Relaxed structures from a DFT study of the reaction O-H* + SiH2(NEt2)2 → O-SiH2(NEt2)* + HNEt2 (first ligand exchange) on amorphous SiO2 with 4.1 OH per nm²

They can include metastable forms and reference structures, such as a clean host or a free molecule. Learned potentials proposed many of the starting structures, and made any amorphous part.

A slab (C8H34N2O60Si30), relaxed in r2SCAN+rVV10 with the first 34 atoms held:
134
Lattice="12.0481 0 0 -0.1842 12.0409 0 0 0 30" pbc="T T F"
H 6.495 8.504 6
H 1.397 2.37 6.221
H 5.891 4.253 6.189
H 11.44 11.547 6.235
O 0.269 11.591 6.618
O 0.771 2.226 6.933
O 8.161 3.645 7.092
H 10.633 4.226 7.212
Si 6.606 3.958 7.436
Si 6.571 8.685 7.449
Si 0.771 0.764 7.654
O 7.192 10.182 7.744
H 2.94 4.14 7.884
Si 9.444 3.98 8.027
O 5.941 2.668 8.148
O 7.549 7.546 8.092
O 5.076 8.57 8.086
O 2.237 0.405 8.21
O 6.488 5.182 8.481
O 9.145 0.083 8.704
O 11.695 0.874 8.784
O 9.067 5.368 8.81
O 3.884 10.753 8.875
O 9.703 2.679 8.951
Si 7.654 6.183 8.968
Si 7.948 10.878 9.001
Si 3.326 0.06 9.346
Si 10.2 1.178 9.301
Si 4.285 9.267 9.312
O 8.806 9.659 9.647
O 2.968 8.441 9.835
O 6.863 11.426 10.101
O 5.329 9.28 10.562
O 2.308 11.819 10.685
Si 3.026 4.298 9.329
O 3.034 5.894 9.452
O 4.47 1.163 9.659
Si 5.366 2.51 9.664
O 4.393 3.746 9.991
O 1.82 3.599 10.158
O 7.31 6.424 10.53
Si 2.856 7.018 10.568
O 6.537 2.6 10.794
O 10.346 1.098 10.903
Si 9.193 9.466 11.217
O 1.411 6.773 11.263
O 11.736 3.282 11.529
O 10.669 10.007 11.52
O 4.135 7.03 11.579
Si 1.303 3.319 11.669
O 8.997 7.952 11.711
Si 7.105 11.484 11.703
O 9.04 3.18 11.76
Si 10.457 2.376 11.903
Si 4.963 8.401 11.913
Si 7.613 2.429 11.994
Si 7.652 7.073 11.964
Si 2.002 0.283 12.14
O 7.961 0.851 12.07
O 8.168 10.349 12.106
O 1.953 1.92 12.221
O 0.319 11.804 12.372
O 6.408 7.994 12.497
O 1.696 4.575 12.651
Si 1.171 6.127 12.738
O 5.852 11.302 12.708
Si 11.403 10.605 12.829
O 3.973 9.258 12.857
O 7.929 6.014 13.142
O 11.708 6.159 13.321
O 2.749 11.619 13.272
O 10.729 1.862 13.399
O 0.213 9.359 13.395
O 7.111 2.775 13.494
O 1.954 7.196 13.695
O 10.329 11.274 13.878
Si 3.36 10.272 13.96
Si 1.151 8.459 14.371
H 7.994 10.317 14.418
Si 5.956 11.25 14.355
Si 10.324 0.745 14.491
H 3.966 3.411 14.678
Si 8.268 6.364 14.71
O 9.698 7.149 14.716
Si 11.196 6.569 14.838
O 7.131 10.234 14.841
O 6.274 0.706 14.908
O 8.805 1.121 14.918
Si 7.371 1.887 14.852
O 2.281 9.491 14.892
O 4.564 10.697 14.938
H 1.741 2.425 15.025
H 7.046 8.22 15.131
H 4.861 5.485 15.153
H 4.099 1.843 15.445
O 7.136 7.291 15.388
O 0.134 7.748 15.413
C 3.76 2.87 15.606
O 8.539 5.019 15.554
O 11.322 0.796 15.761
H 7.898 4.311 15.792
O 11.268 5.289 15.822
C 2.262 2.869 15.876
H 1.868 3.878 16.019
H 10.382 4.912 15.968
O 7.144 2.863 16.114
H 11.412 1.625 16.235
H 2.305 6.009 16.24
H 6.15 3.076 16.324
Si 4.911 5.224 16.616
N 4.595 3.485 16.66
H 2.012 2.276 16.759
H 2.334 7.545 17.069
H 6.255 5.368 17.215
C 2.514 6.473 17.21
H 5.539 8.48 17.158
H 3.976 0.844 17.461
N 3.917 6.251 17.542
H 3.895 9.026 17.504
H 5.69 1.173 17.724
C 4.782 8.562 17.939
C 4.417 2.907 18.007
H 0.519 6.138 17.965
C 4.683 1.411 18.069
C 1.549 5.929 18.254
H 3.412 3.126 18.387
H 1.662 4.847 18.355
C 4.476 7.184 18.519
H 5.112 3.43 18.672
H 5.161 9.231 18.716
H 5.393 6.751 18.924
H 4.583 1.065 19.098
H 1.731 6.379 19.231
H 3.78 7.277 19.362

A slab (C8H34N2O60Si30), relaxed in r2SCAN+rVV10 with the first 34 atoms held:
134
Lattice="12.0481 0 0 -0.1842 12.0409 0 0 0 30" pbc="T T F"
H 6.495 8.504 6
H 1.397 2.37 6.221
H 5.891 4.253 6.189
H 11.44 11.547 6.235
O 0.269 11.591 6.618
O 0.771 2.226 6.933
O 8.161 3.645 7.092
H 10.633 4.226 7.212
Si 6.606 3.958 7.436
Si 6.571 8.685 7.449
Si 0.771 0.764 7.654
O 7.192 10.182 7.744
H 2.94 4.14 7.884
Si 9.444 3.98 8.027
O 5.941 2.668 8.148
O 7.549 7.546 8.092
O 5.076 8.57 8.086
O 2.237 0.405 8.21
O 6.488 5.182 8.481
O 9.145 0.083 8.704
O 11.695 0.874 8.784
O 9.067 5.368 8.81
O 3.884 10.753 8.875
O 9.703 2.679 8.951
Si 7.654 6.183 8.968
Si 7.948 10.878 9.001
Si 3.326 0.06 9.346
Si 10.2 1.178 9.301
Si 4.285 9.267 9.312
O 8.806 9.659 9.647
O 2.968 8.441 9.835
O 6.863 11.426 10.101
O 5.329 9.28 10.562
O 2.308 11.819 10.685
Si 3.024 4.298 9.329
O 3.034 5.894 9.451
O 4.47 1.163 9.661
Si 5.366 2.511 9.665
O 4.391 3.745 9.991
O 1.817 3.602 10.16
O 7.312 6.428 10.53
Si 2.857 7.017 10.568
O 6.54 2.604 10.791
O 10.345 1.094 10.903
Si 9.192 9.469 11.217
O 1.412 6.774 11.262
O 11.737 3.273 11.539
O 10.667 10.018 11.515
O 4.137 7.028 11.577
Si 1.303 3.321 11.672
O 8.999 7.956 11.713
Si 7.102 11.483 11.703
O 9.042 3.173 11.773
Si 10.458 2.365 11.913
Si 4.964 8.399 11.912
Si 7.61 2.429 11.997
Si 7.654 7.074 11.966
Si 2.006 0.288 12.138
O 7.955 0.851 12.069
O 8.169 10.352 12.108
O 1.961 1.924 12.223
O 0.322 11.815 12.377
O 6.409 7.994 12.498
O 1.693 4.578 12.653
Si 1.168 6.13 12.738
O 5.849 11.296 12.708
Si 11.403 10.612 12.823
O 3.966 9.256 12.851
O 7.932 6.011 13.138
O 11.704 6.171 13.317
O 2.748 11.623 13.275
O 10.734 1.844 13.406
O 0.219 9.367 13.38
O 7.097 2.775 13.491
O 1.953 7.199 13.695
O 10.348 11.278 13.891
Si 3.359 10.27 13.955
Si 1.148 8.464 14.363
H 7.993 10.325 14.43
Si 5.951 11.25 14.356
Si 10.3 0.752 14.512
H 3.942 3.399 14.679
Si 8.27 6.346 14.711
O 9.694 7.141 14.721
Si 11.196 6.574 14.839
O 7.127 10.241 14.849
O 6.246 0.71 14.902
O 8.772 1.101 14.9
Si 7.349 1.886 14.851
O 2.272 9.501 14.889
O 4.561 10.687 14.937
H 1.718 2.42 15.012
H 7.042 8.196 15.135
H 4.827 5.479 15.157
H 4.077 1.832 15.447
O 7.132 7.267 15.39
O 0.125 7.768 15.406
O 8.548 4.997 15.54
C 3.735 2.858 15.606
H 7.902 4.3 15.795
O 11.315 5.306 15.827
H 0.025 0.671 15.893
O 11.147 0.919 15.875
C 2.235 2.857 15.871
H 1.834 3.863 16.01
H 10.47 4.852 15.968
O 7.124 2.858 16.114
H 6.133 3.068 16.325
H 2.275 6.011 16.253
Si 4.883 5.213 16.619
N 4.565 3.476 16.662
H 1.977 2.272 16.757
H 2.312 7.54 17.097
H 6.23 5.357 17.212
C 2.49 6.466 17.227
H 5.569 8.438 17.186
H 3.967 0.83 17.461
H 3.922 9.002 17.485
N 3.894 6.238 17.551
H 5.676 1.174 17.733
C 4.794 8.534 17.948
C 4.387 2.897 18.009
H 0.498 6.141 17.996
C 4.665 1.404 18.073
H 1.626 4.828 18.346
C 1.528 5.912 18.27
H 3.38 3.109 18.387
C 4.457 7.166 18.532
H 5.077 3.425 18.675
H 5.16 9.208 18.727
H 5.361 6.72 18.953
H 4.563 1.057 19.102
H 1.728 6.34 19.254
H 3.751 7.274 19.363

A slab (C8H34N2O60Si30), relaxed in r2SCAN+rVV10 with the first 34 atoms held:
134
Lattice="12.0481 0 0 -0.1842 12.0409 0 0 0 30" pbc="T T F"
H 6.495 8.504 6
H 1.397 2.37 6.221
H 5.891 4.253 6.189
H 11.44 11.547 6.235
O 0.269 11.591 6.618
O 0.771 2.226 6.933
O 8.161 3.645 7.092
H 10.633 4.226 7.212
Si 6.606 3.958 7.436
Si 6.571 8.685 7.449
Si 0.771 0.764 7.654
O 7.192 10.182 7.744
H 2.94 4.14 7.884
Si 9.444 3.98 8.027
O 5.941 2.668 8.148
O 7.549 7.546 8.092
O 5.076 8.57 8.086
O 2.237 0.405 8.21
O 6.488 5.182 8.481
O 9.145 0.083 8.704
O 11.695 0.874 8.784
O 9.067 5.368 8.81
O 3.884 10.753 8.875
O 9.703 2.679 8.951
Si 7.654 6.183 8.968
Si 7.948 10.878 9.001
Si 3.326 0.06 9.346
Si 10.2 1.178 9.301
Si 4.285 9.267 9.312
O 8.806 9.659 9.647
O 2.968 8.441 9.835
O 6.863 11.426 10.101
O 5.329 9.28 10.562
O 2.308 11.819 10.685
Si 3.018 4.296 9.33
O 3.01 5.891 9.473
O 4.472 1.164 9.661
Si 5.37 2.513 9.674
O 4.386 3.745 9.991
O 1.803 3.596 10.147
O 7.315 6.413 10.536
Si 2.847 7.025 10.58
O 6.528 2.617 10.825
O 10.354 1.086 10.902
Si 9.202 9.463 11.209
O 1.403 6.803 11.289
O 11.722 3.27 11.543
O 10.698 9.97 11.467
O 4.128 7.036 11.587
Si 1.287 3.313 11.657
O 9.004 7.948 11.703
Si 7.117 11.484 11.705
O 9.053 3.171 11.778
Si 10.458 2.344 11.925
Si 4.961 8.406 11.913
O 7.983 0.851 12.032
Si 7.623 2.422 12.014
Si 7.653 7.083 11.961
Si 2.006 0.287 12.136
O 8.18 10.346 12.097
O 1.95 1.922 12.202
O 0.328 11.792 12.355
O 6.409 8.003 12.485
O 1.663 4.58 12.633
O 5.877 11.34 12.738
Si 1.158 6.131 12.75
Si 11.433 10.564 12.776
O 3.978 9.269 12.857
O 7.927 6.062 13.178
O 11.686 6.174 13.342
O 0.273 9.323 13.316
O 2.757 11.63 13.27
O 10.745 1.815 13.416
O 7.179 2.736 13.539
H 4.113 4.623 13.5
O 1.952 7.163 13.738
O 10.343 11.185 13.816
Si 3.375 10.29 13.959
H 5.778 4.788 14.059
C 4.734 4.927 14.344
Si 1.174 8.468 14.359
Si 5.969 11.292 14.389
Si 10.375 0.645 14.482
H 4.574 5.992 14.519
H 8.035 10.437 14.569
Si 8.199 6.522 14.729
O 9.653 7.279 14.727
O 8.818 0.915 14.841
Si 11.14 6.678 14.811
Si 7.469 1.835 14.891
H 2.385 2.059 14.877
O 2.297 9.496 14.887
O 7.135 10.261 14.869
O 4.575 10.71 14.94
O 6.283 0.735 14.984
H 0.645 3.716 15.144
H 7.005 8.403 15.127
O 7.055 7.458 15.345
H 4.577 3.035 15.355
O 0.112 7.813 15.402
C 4.411 4.094 15.575
O 11.349 0.624 15.744
H 11.657 4.67 15.652
O 8.318 5.195 15.665
Si 1.837 3.077 15.787
O 11.033 5.4 15.821
H 9.24 5.034 15.938
H 7.61 3.719 16.043
N 3.029 4.257 16.039
H 11.888 1.343 16.164
O 7.43 2.768 16.186
H 3.2 6.34 16.182
H 1.714 11.878 16.205
H 5.099 4.339 16.391
H 3.388 0.722 16.578
C 2.748 5.51 16.735
H 1.667 5.694 16.713
C 2.508 0.243 17.013
N 1.044 2.281 17.123
H 10.287 2.694 17.312
H 0.211 4.159 17.638
H 2.677 11.45 17.621
C 1.701 1.194 17.876
C 0.243 3.137 18.027
C 10.868 2.644 18.236
H 4.314 5.386 18.233
C 3.234 5.53 18.179
H 0.918 0.631 18.394
H 10.847 1.609 18.579
H 3.002 6.489 18.648
H 2.345 1.628 18.653
H 2.757 4.737 18.759
H 0.762 3.206 18.99
H 10.363 3.259 18.982

A slab (C8H34N2O60Si30), relaxed in r2SCAN+rVV10 with the first 34 atoms held:
134
Lattice="12.0481 0 0 -0.1842 12.0409 0 0 0 30" pbc="T T F"
H 6.495 8.504 6
H 1.397 2.37 6.221
H 5.891 4.253 6.189
H 11.44 11.547 6.236
O 0.269 11.59 6.618
O 0.771 2.226 6.933
O 8.161 3.645 7.092
H 10.634 4.226 7.212
Si 6.606 3.958 7.436
Si 6.571 8.685 7.449
Si 0.771 0.764 7.654
O 7.192 10.182 7.744
H 2.94 4.14 7.884
Si 9.444 3.98 8.027
O 5.941 2.668 8.148
O 7.549 7.546 8.092
O 5.076 8.57 8.086
O 2.237 0.405 8.21
O 6.488 5.182 8.481
O 9.145 0.083 8.704
O 11.695 0.874 8.784
O 9.067 5.368 8.81
O 3.884 10.753 8.875
O 9.703 2.679 8.951
Si 7.654 6.183 8.968
Si 7.948 10.878 9
Si 3.326 0.06 9.346
Si 10.2 1.178 9.301
Si 4.285 9.267 9.312
O 8.806 9.659 9.647
O 2.968 8.441 9.835
O 6.863 11.426 10.101
O 5.329 9.28 10.562
O 2.308 11.819 10.685
Si 3.011 4.292 9.331
O 2.996 5.887 9.473
O 4.471 1.165 9.662
Si 5.367 2.516 9.67
O 4.382 3.747 9.989
O 1.802 3.577 10.147
O 7.32 6.418 10.536
Si 2.842 7.024 10.579
O 6.532 2.624 10.809
O 10.355 1.095 10.902
Si 9.2 9.467 11.211
O 1.399 6.801 11.29
O 10.694 9.98 11.472
O 11.732 3.275 11.57
O 4.129 7.032 11.581
Si 1.3 3.312 11.666
O 9 7.956 11.713
Si 7.113 11.489 11.705
O 9.049 3.176 11.786
Si 10.456 2.353 11.926
Si 4.963 8.401 11.912
O 7.97 0.861 12.033
Si 7.613 2.434 12.01
Si 7.657 7.077 11.967
Si 2.011 0.284 12.139
O 8.186 10.359 12.101
O 1.954 1.919 12.224
O 0.335 11.786 12.362
O 6.407 7.99 12.494
O 1.71 4.582 12.625
O 5.874 11.325 12.733
Si 1.181 6.127 12.757
Si 11.437 10.561 12.782
O 3.975 9.266 12.85
O 7.947 6.039 13.166
O 0.262 9.313 13.321
O 2.769 11.634 13.267
O 10.729 1.8 13.412
O 11.735 6.131 13.393
O 7.128 2.756 13.52
O 1.98 7.178 13.722
O 10.358 11.188 13.837
Si 3.378 10.288 13.954
Si 1.185 8.468 14.355
Si 5.962 11.28 14.385
Si 10.301 0.644 14.461
H 8.015 10.385 14.504
Si 8.279 6.432 14.722
O 9.725 7.189 14.733
O 8.756 0.944 14.811
H 2.874 2.055 14.807
Si 7.393 1.854 14.874
Si 11.221 6.615 14.887
O 2.291 9.512 14.882
O 7.131 10.254 14.868
O 4.575 10.69 14.942
O 6.235 0.731 14.961
H 1.785 4.195 15.09
H 7.029 8.271 15.155
H 0.62 2.939 15.423
O 7.135 7.337 15.392
O 0.161 7.808 15.425
O 8.445 5.07 15.601
O 11.24 0.675 15.775
C 2.661 2.385 15.826
C 1.534 3.405 15.802
H 9.354 4.954 15.937
O 11.169 5.39 15.934
H 3.355 5.5 15.913
H 7.613 3.695 16.059
H 3.586 2.798 16.232
O 7.323 2.767 16.18
H 11.098 1.381 16.418
H 2.395 1.502 16.409
H -0.069 5.012 16.404
H 2.119 6.6 16.541
C 2.897 5.89 16.823
N 1.203 4.05 17.091
H 3.672 6.433 17.367
H 11.172 2.636 17.488
C 2.328 4.793 17.704
H 0.853 0.616 17.757
H 3.124 4.1 18.001
Si 0.236 3.221 18.292
H 3.294 0.931 18.435
H 2.564 11.29 18.417
H 1.947 5.239 18.629
C 1.17 0.667 18.802
C 2.621 0.215 18.91
H 11.79 4.29 19.188
N 0.931 2.028 19.284
H 0.342 11.999 19.34
H 2.931 0.097 19.949
H 2.439 2.205 20.749
C 1.35 2.311 20.654
H 1.127 3.361 20.86
H 0.92 0.386 21.575
H 11.625 1.533 21.62
C 0.661 1.439 21.695
H 0.966 1.74 22.699

A slab (C4H23NO60Si30), relaxed in r2SCAN+rVV10 with the first 34 atoms held:
118
Lattice="12.0481 0 0 -0.1842 12.0409 0 0 0 30" pbc="T T F"
H 6.495 8.504 6
H 1.397 2.37 6.221
H 5.891 4.253 6.189
H 11.44 11.547 6.235
O 0.269 11.591 6.618
O 0.771 2.226 6.933
O 8.161 3.645 7.092
H 10.633 4.226 7.212
Si 6.606 3.958 7.436
Si 6.571 8.685 7.449
Si 0.771 0.764 7.654
O 7.192 10.182 7.744
H 2.94 4.14 7.884
Si 9.444 3.98 8.027
O 5.941 2.668 8.148
O 7.549 7.546 8.092
O 5.076 8.57 8.086
O 2.237 0.405 8.21
O 6.488 5.182 8.481
O 9.145 0.083 8.704
O 11.695 0.874 8.784
O 9.067 5.368 8.81
O 3.884 10.753 8.875
O 9.703 2.679 8.951
Si 7.654 6.183 8.968
Si 7.948 10.878 9.001
Si 3.326 0.06 9.346
Si 10.2 1.178 9.301
Si 4.285 9.267 9.312
O 8.806 9.659 9.647
O 2.968 8.441 9.835
O 6.863 11.426 10.101
O 5.329 9.28 10.562
O 2.308 11.819 10.685
Si 3.018 4.292 9.326
O 3.01 5.888 9.457
O 4.469 1.165 9.66
Si 5.365 2.514 9.668
O 4.387 3.748 9.989
O 1.81 3.574 10.137
O 7.32 6.417 10.535
Si 2.848 7.019 10.567
O 6.529 2.616 10.804
O 10.35 1.099 10.902
Si 9.189 9.474 11.221
O 1.4 6.786 11.263
O 11.732 3.282 11.537
O 10.666 10.008 11.535
O 4.131 7.026 11.573
Si 1.301 3.306 11.652
O 8.996 7.959 11.713
Si 7.101 11.494 11.706
O 9.035 3.188 11.764
Si 10.448 2.378 11.901
Si 4.961 8.397 11.909
O 7.963 0.863 12.047
Si 7.606 2.438 12.007
Si 7.655 7.077 11.967
Si 2.004 0.272 12.141
O 8.166 10.36 12.107
O 1.944 1.909 12.215
O 0.329 11.779 12.387
O 6.405 7.991 12.491
O 1.711 4.571 12.616
Si 1.177 6.116 12.729
O 5.853 11.33 12.722
Si 11.411 10.583 12.848
O 3.97 9.252 12.851
O 7.942 6.041 13.166
O 11.722 6.109 13.338
O 2.755 11.609 13.268
O 10.717 1.854 13.396
O 0.192 9.318 13.417
O 7.117 2.775 13.511
O 1.961 7.174 13.694
O 10.368 11.264 13.918
Si 3.362 10.262 13.96
Si 1.157 8.43 14.382
Si 5.942 11.286 14.374
Si 10.293 0.742 14.484
H 8.008 10.423 14.507
H 1.055 2.397 14.663
Si 8.262 6.441 14.726
O 9.728 7.159 14.74
O 8.748 1.009 14.844
Si 11.206 6.526 14.85
O 6.219 0.74 14.939
Si 7.357 1.885 14.876
O 2.277 9.478 14.885
O 7.123 10.276 14.861
O 4.561 10.686 14.938
H 3.356 1.604 15.122
H 2.087 3.732 15.109
H 7.041 8.311 15.135
O 7.135 7.377 15.375
O 0.168 7.687 15.435
C 1.62 2.822 15.494
O 8.38 5.085 15.619
O 11.227 0.954 15.781
O 11.098 5.238 15.81
H 9.306 4.919 15.889
C 2.69 1.843 15.953
H 11.758 4.474 15.973
H 7.528 3.724 16.074
O 7.222 2.798 16.175
H 2.252 0.905 16.306
N 0.631 3.209 16.526
H 3.308 2.253 16.753
H 1.527 5.809 16.808
H 2.986 4.802 16.862
Si 11.533 1.973 17.02
H 10.301 2.676 17.444
C 2.077 5.075 17.399
C 1.222 3.862 17.724
H 0.032 1.166 18.136
H 1.812 3.142 18.305
H 2.382 5.559 18.328
H 0.385 4.171 18.36

A slab (C4H23NO60Si30), relaxed in r2SCAN+rVV10 with the first 34 atoms held:
118
Lattice="12.0481 0 0 -0.1842 12.0409 0 0 0 30" pbc="T T F"
H 6.495 8.504 6
H 1.397 2.37 6.221
H 5.891 4.253 6.189
H 11.44 11.547 6.235
O 0.269 11.591 6.618
O 0.771 2.226 6.933
O 8.161 3.645 7.092
H 10.633 4.226 7.212
Si 6.606 3.958 7.436
Si 6.571 8.685 7.449
Si 0.771 0.764 7.654
O 7.192 10.182 7.744
H 2.94 4.14 7.884
Si 9.444 3.98 8.027
O 5.941 2.668 8.148
O 7.549 7.546 8.092
O 5.076 8.57 8.086
O 2.237 0.405 8.21
O 6.488 5.182 8.481
O 9.145 0.083 8.704
O 11.695 0.874 8.784
O 9.067 5.368 8.81
O 3.884 10.753 8.875
O 9.703 2.679 8.951
Si 7.654 6.183 8.968
Si 7.948 10.878 9.001
Si 3.326 0.06 9.346
Si 10.2 1.178 9.301
Si 4.285 9.267 9.312
O 8.806 9.659 9.647
O 2.968 8.441 9.835
O 6.863 11.426 10.101
O 5.329 9.28 10.562
O 2.308 11.819 10.685
Si 3.017 4.291 9.327
O 3.002 5.886 9.462
O 4.469 1.165 9.661
Si 5.366 2.514 9.668
O 4.388 3.749 9.988
O 1.812 3.564 10.135
O 7.319 6.415 10.536
Si 2.845 7.02 10.57
O 6.529 2.616 10.806
O 10.353 1.099 10.902
Si 9.189 9.473 11.22
O 1.397 6.79 11.269
O 11.734 3.284 11.541
O 10.668 10.002 11.533
O 4.13 7.026 11.573
Si 1.304 3.304 11.652
O 8.996 7.958 11.71
Si 7.102 11.495 11.706
O 9.039 3.188 11.762
Si 10.45 2.377 11.9
Si 4.961 8.396 11.909
O 7.968 0.864 12.044
Si 7.609 2.437 12.006
Si 7.655 7.076 11.967
Si 2.005 0.27 12.142
O 8.167 10.36 12.107
O 1.941 1.906 12.221
O 0.332 11.771 12.387
O 6.405 7.991 12.489
O 1.721 4.571 12.61
Si 1.181 6.113 12.734
O 5.855 11.336 12.723
Si 11.415 10.574 12.846
O 3.973 9.252 12.853
O 7.941 6.045 13.169
O 2.758 11.609 13.268
O 10.718 1.849 13.394
O 11.73 6.096 13.353
O 0.196 9.31 13.417
O 7.127 2.773 13.513
O 1.968 7.172 13.697
O 10.371 11.256 13.915
Si 3.365 10.263 13.96
Si 1.162 8.427 14.386
Si 5.944 11.292 14.376
Si 10.3 0.733 14.481
H 8.011 10.43 14.505
H 0.874 2.628 14.654
Si 8.264 6.457 14.726
O 9.734 7.169 14.73
O 8.756 1 14.846
O 6.226 0.745 14.945
H 3.183 1.808 14.932
Si 7.369 1.884 14.878
Si 11.208 6.528 14.86
O 2.28 9.479 14.886
O 7.126 10.282 14.859
O 4.564 10.69 14.938
H 7.049 8.336 15.125
H 1.914 3.917 15.235
O 7.141 7.403 15.369
O 0.175 7.686 15.441
C 1.461 2.959 15.512
O 8.374 5.108 15.63
O 11.245 0.945 15.771
C 2.554 1.944 15.813
O 11.073 5.255 15.832
H 9.302 4.948 15.9
H 2.133 0.969 16.073
H 7.542 3.731 16.066
H 11.692 4.464 16.065
O 7.25 2.801 16.175
H 3.205 2.265 16.626
N 0.512 3.23 16.618
Si 11.471 1.919 17.063
H 1.714 4.757 17.375
H 10.177 2.504 17.477
C 1.176 3.888 17.769
H 0.011 1.104 18.152
H 1.924 3.222 18.214
H 11.471 4.986 18.42
C 0.19 4.334 18.836
H 11.747 3.488 19.322
H 0.723 4.882 19.613

A slab (C4H23NO60Si30), relaxed in r2SCAN+rVV10 with the first 34 atoms held:
118
Lattice="12.0481 0 0 -0.1842 12.0409 0 0 0 30" pbc="T T F"
H 6.495 8.504 6
H 1.397 2.37 6.221
H 5.891 4.253 6.189
H 11.44 11.547 6.235
O 0.269 11.591 6.618
O 0.771 2.226 6.933
O 8.161 3.645 7.092
H 10.633 4.226 7.212
Si 6.606 3.958 7.436
Si 6.571 8.685 7.449
Si 0.771 0.764 7.654
O 7.192 10.182 7.744
H 2.94 4.14 7.884
Si 9.444 3.98 8.027
O 5.941 2.668 8.148
O 7.549 7.546 8.092
O 5.076 8.57 8.086
O 2.237 0.405 8.21
O 6.488 5.182 8.481
O 9.145 0.083 8.704
O 11.695 0.874 8.784
O 9.067 5.368 8.81
O 3.884 10.753 8.875
O 9.703 2.679 8.951
Si 7.654 6.183 8.968
Si 7.948 10.878 9.001
Si 3.326 0.06 9.346
Si 10.2 1.178 9.301
Si 4.285 9.267 9.312
O 8.806 9.659 9.647
O 2.968 8.441 9.835
O 6.863 11.426 10.101
O 5.329 9.28 10.562
O 2.308 11.819 10.685
Si 3.011 4.295 9.329
O 3.004 5.89 9.462
O 4.472 1.163 9.661
Si 5.363 2.516 9.668
O 4.382 3.748 9.989
O 1.802 3.583 10.145
O 7.314 6.424 10.531
Si 2.845 7.021 10.574
O 6.524 2.62 10.817
O 10.337 1.089 10.904
Si 9.203 9.466 11.212
O 1.401 6.797 11.277
O 10.687 9.993 11.49
O 11.729 3.264 11.551
O 4.135 7.025 11.573
Si 1.297 3.313 11.664
O 8.999 7.956 11.712
Si 7.107 11.479 11.703
O 9.041 3.172 11.779
Si 10.453 2.353 11.922
Si 4.961 8.396 11.909
Si 7.609 2.434 12.009
Si 7.655 7.076 11.965
Si 2.008 0.282 12.14
O 7.941 0.856 12.073
O 8.185 10.359 12.102
O 1.956 1.917 12.211
O 0.328 11.795 12.374
O 6.407 7.994 12.494
O 1.693 4.583 12.623
Si 1.166 6.13 12.746
O 5.861 11.287 12.717
O 3.965 9.252 12.847
Si 11.423 10.576 12.805
O 7.937 6.021 13.143
O 11.71 6.155 13.347
O 2.765 11.62 13.265
O 10.716 1.821 13.414
O 0.238 9.329 13.354
O 7.14 2.766 13.534
O 1.964 7.181 13.711
O 10.341 11.222 13.853
Si 3.36 10.267 13.953
Si 1.161 8.453 14.368
H 8.003 10.303 14.424
Si 5.959 11.225 14.362
Si 10.336 0.683 14.496
H 2.393 2.847 14.572
Si 8.269 6.378 14.713
O 9.698 7.163 14.728
Si 7.393 1.814 14.835
O 6.251 0.686 14.932
O 8.787 0.988 14.886
Si 11.199 6.586 14.863
O 2.276 9.5 14.886
O 7.142 10.226 14.853
O 4.572 10.662 14.936
H 0.906 3.493 15.248
H 7.008 8.197 15.183
O 7.112 7.26 15.398
O 0.139 7.771 15.418
H 3.488 1.129 15.508
C 1.901 3.119 15.512
H 2.678 5.133 15.548
O 8.545 5.028 15.553
O 11.262 0.775 15.783
H 7.877 4.365 15.796
O 11.286 5.328 15.868
H 10.425 4.907 16.019
O 7.216 2.821 16.105
C 2.675 4.245 16.185
N 1.735 1.91 16.319
C 2.892 1.022 16.421
H 3.716 3.968 16.361
H 2.363 12.023 16.44
Si 0.204 1.481 16.903
H 7.139 2.44 16.982
H 2.216 4.51 17.139
H 11.533 2.691 17.363
H 4.6 0.535 17.646
C 3.776 1.255 17.642
H 4.192 2.263 17.647
H 0.381 0.47 17.966
H 3.203 1.124 18.561
